Relaxed crystal structures

CsAgTe (P4/nmm), relaxed in r2SCAN+rVV10:
{"group": "P4/nmm", "origin": 2, "cell": {"a": 4.99, "c": 8.388}, "sites": [["Ag", "2a", 0.75, 0.25, 0], ["Cs", "2c", 0.25, 0.25, 0.6617], ["Te", "2c", 0.25, 0.25, 0.1847]]}

Li3AgTe2 (P-4m2), relaxed in r2SCAN+rVV10:
{"group": "P-4m2", "cell": {"a": 4.621, "c": 6.506}, "sites": [["Ag", "1a", 0, 0, 0], ["Li", "1b", 0.5, 0.5, 0], ["Li", "1c", 0.5, 0.5, 0.5], ["Li", "1d", 0, 0, 0.5], ["Te", "2g", 0, 0.5, 0.2578]]}

Na5AgTe3 (I-4m2), relaxed in PBEsol:
{"group": "I-4m2", "cell": {"a": 5.021, "c": 21.179}, "sites": [["Ag", "2a", 0, 0, 0], ["Na", "2b", 0, 0, 0.5], ["Na", "4e", 0, 0, 0.1616], ["Na", "4e", 0, 0, 0.3353], ["Te", "4f", 0, 0.5, 0.0758], ["Te", "2d", 0, 0.5, 0.75]]}

Na5AgTe3 (Imm2), relaxed in PBEsol:
{"group": "Imm2", "cell": {"a": 5.011, "b": 15.055, "c": 7.084}, "sites": [["Ag", "2a", 0, 0, 0.993], ["Na", "4d", 0, 0.3347, -0.004], ["Na", "2a", 0, 0, 0.485], ["Na", "4d", 0, 0.3336, 0.4974], ["Te", "2b", 0, 0.5, 0.7244], ["Te", "4d", 0, 0.1594, 0.7555]]}

Na5AgTe3 (P3m1), relaxed in PBEsol:
{"group": "P3m1", "cell": {"a": 5.008, "c": 12.307}, "sites": [["Te", "1a", 0, 0, 0], ["Te", "1b", "1/3", "2/3", 0.3122], ["Te", "1c", "2/3", "1/3", 0.6536], ["Ag", "1a", 0, 0, 0.2364], ["Na", "1a", 0, 0, 0.7415], ["Na", "1b", "1/3", "2/3", 0.5665], ["Na", "1b", "1/3", "2/3", 0.0748], ["Na", "1c", "2/3", "1/3", 0.9098], ["Na", "1c", "2/3", "1/3", 0.3929]]}

Na5AgTe3 (P3m1), relaxed in r2SCAN+rVV10:
{"group": "P3m1", "cell": {"a": 5.012, "c": 12.295}, "sites": [["Te", "1a", 0, 0, 0], ["Te", "1b", "1/3", "2/3", 0.3172], ["Te", "1c", "2/3", "1/3", 0.6563], ["Ag", "1a", 0, 0, 0.2399], ["Na", "1a", 0, 0, 0.7435], ["Na", "1b", "1/3", "2/3", 0.5702], ["Na", "1b", "1/3", "2/3", 0.0777], ["Na", "1c", "2/3", "1/3", 0.9116], ["Na", "1c", "2/3", "1/3", 0.3973]]}

Li4Ag2Te3 (P-3m1), relaxed in PBEsol:
{"group": "P-3m1", "cell": {"a": 4.576, "c": 11.212}, "sites": [["Te", "1a", 0, 0, 0], ["Te", "2d", "1/3", "2/3", 0.3247], ["Ag", "2d", "1/3", "2/3", 0.577], ["Li", "2c", 0, 0, 0.2537], ["Li", "2d", "1/3", "2/3", 0.0776]]}

Na5AgTe3 (I-4m2), relaxed in r2SCAN+rVV10:
{"group": "I-4m2", "cell": {"a": 5.024, "c": 21.2}, "sites": [["Ag", "2a", 0, 0, 0], ["Na", "2b", 0, 0, 0.5], ["Na", "4e", 0, 0, 0.1624], ["Na", "4e", 0, 0, 0.3348], ["Te", "4f", 0, 0.5, 0.0775], ["Te", "2d", 0, 0.5, 0.75]]}
